Relaxed structures: Fd-3m Ge(110) on I-42d CuInSe2(110)

2 cells of Ge(110) on 1 of CuInSe2(110), with [1-12] along [1-11]; the film is strained by +2.6% and +2.3% in the plane and −1.2% along its normal. The learned potential PET-MAD placed the film on the substrate, for up to three pairs of terminations. DFT then relaxed up to 6 Å on each side of the interface, with the rest of the substrate held and the rest of the film rigid, and the same atoms of each slab alone.

The interface (Cu11Ge44H4In11Se22), relaxed in r2SCAN+rVV10:
92
Lattice="7.1032 0 0 -2.3901 6.689 0 0 0 57.6" pbc="T T F"
Se 2.552 0.927 6.94
Se 4.715 4.078 7.107
Cu 2.667 3.074 7.828
In -1.908 6.515 7.811
Cu 3.309 0.126 9.049
Se 1.193 4.343 9.152
In 5.916 3.265 9.254
Se 5.732 0.689 9.384
Se 2.285 0.762 11.153
In 2.359 3.377 11.276
Cu 4.705 6.684 11.26
Se 4.801 4.273 11.41
Se 5.988 0.937 13.201
In 3.552 0 13.324
Cu -1.195 3.345 13.324
Se 1.099 4.08 13.448
Se 4.65 4.08 15.246
In 0 0 15.37
Cu 2.357 3.345 15.37
Se 2.436 0.937 15.494
Se 1.241 4.282 17.292
Cu 3.552 0 17.416
In -1.195 3.345 17.416
Se 5.845 0.735 17.539
Se 2.294 0.735 19.338
Cu 0 0 19.461
In 2.357 3.345 19.461
Se 4.793 4.282 19.585
Se 5.988 0.937 21.384
In 3.552 0 21.507
Cu -1.195 3.345 21.507
Se 1.099 4.08 21.631
Se 4.65 4.076 23.431
In 0.009 -0.001 23.536
Cu 2.365 3.321 23.529
Se 2.446 0.926 23.692
Se 1.255 4.285 25.432
Cu 3.535 0 25.648
In -1.163 3.331 25.573
Se 5.847 0.731 25.695
Se 2.317 0.78 27.575
Cu -0.017 0.16 27.696
In 2.167 3.415 27.733
Se 4.7 4.383 27.693
Ge 5.795 0.962 29.469
Ge 3.421 0.232 29.735
Ge 5.713 3.434 29.798
Ge 0.877 4.441 29.753
Ge 6.804 0.266 31.613
Ge 2.059 1.08 31.629
Ge 4.422 4.461 31.647
Ge 2.097 3.57 31.694
Ge 3.287 0.242 33.614
Ge 5.639 1.079 33.625
Ge 5.641 3.577 33.619
Ge 0.882 4.435 33.647
Ge 6.839 0.236 35.608
Ge 2.081 1.085 35.607
Ge 2.093 3.58 35.608
Ge 4.437 4.43 35.607
Ge 3.288 0.236 37.584
Ge 5.632 1.085 37.583
Ge 5.644 3.58 37.584
Ge 0.886 4.43 37.583
Ge 6.839 0.236 39.56
Ge 2.081 1.085 39.56
Ge 2.093 3.58 39.56
Ge 4.437 4.43 39.56
Ge 3.288 0.236 41.536
Ge 5.632 1.085 41.536
Ge 5.644 3.58 41.536
Ge 0.886 4.43 41.536
Ge 6.839 0.236 43.513
Ge 2.081 1.085 43.512
Ge 2.093 3.58 43.513
Ge 4.437 4.43 43.512
Ge 3.286 0.237 45.488
Ge 5.634 1.083 45.489
Ge 5.642 3.581 45.488
Ge 0.887 4.428 45.489
Ge 6.844 0.231 47.463
Ge 2.076 1.086 47.464
Ge 2.098 3.575 47.463
Ge 4.433 4.43 47.464
Ge 3.311 0.213 49.388
Ge 5.604 1.1 49.386
Ge 5.668 3.558 49.388
Ge 0.858 4.444 49.386
H 6.303 0.607 50.668
H 2.609 0.704 50.669
H 1.556 3.952 50.668
H 4.965 4.048 50.669

The strained slab of Fd-3m Ge(110) alone (Ge44H4), relaxed in r2SCAN+rVV10:
48
Lattice="7.1032 0 0 -2.3901 6.689 0 0 0 34.56" pbc="T T F"
Ge 3.154 0.326 6.713
Ge 5.51 3.67 6.713
Ge 5.299 1.316 7.46
Ge 0.552 4.661 7.46
Ge 6.884 0.202 8.9
Ge 2.104 1.068 8.876
Ge 2.138 3.546 8.9
Ge 4.461 4.412 8.876
Ge 3.275 0.245 10.878
Ge 5.617 1.097 10.876
Ge 5.631 3.589 10.878
Ge 0.871 4.441 10.876
Ge 6.835 0.243 12.861
Ge 2.076 1.093 12.86
Ge 2.088 3.587 12.861
Ge 4.433 4.437 12.86
Ge 3.283 0.243 14.837
Ge 5.628 1.093 14.836
Ge 5.64 3.587 14.837
Ge 0.881 4.437 14.836
Ge 6.835 0.243 16.813
Ge 2.076 1.093 16.812
Ge 2.088 3.587 16.813
Ge 4.433 4.437 16.812
Ge 3.283 0.243 18.789
Ge 5.628 1.093 18.788
Ge 5.64 3.587 18.789
Ge 0.881 4.437 18.788
Ge 6.835 0.243 20.765
Ge 2.076 1.093 20.765
Ge 2.088 3.587 20.765
Ge 4.433 4.437 20.765
Ge 3.281 0.244 22.741
Ge 5.629 1.091 22.741
Ge 5.638 3.588 22.741
Ge 0.883 4.435 22.741
Ge 6.84 0.238 24.715
Ge 2.071 1.093 24.717
Ge 2.093 3.582 24.715
Ge 4.428 4.437 24.717
Ge 3.307 0.22 26.641
Ge 5.6 1.107 26.639
Ge 5.663 3.565 26.641
Ge 0.853 4.452 26.639
H 6.298 0.615 27.921
H 2.604 0.711 27.922
H 1.552 3.959 27.921
H 4.961 4.056 27.922
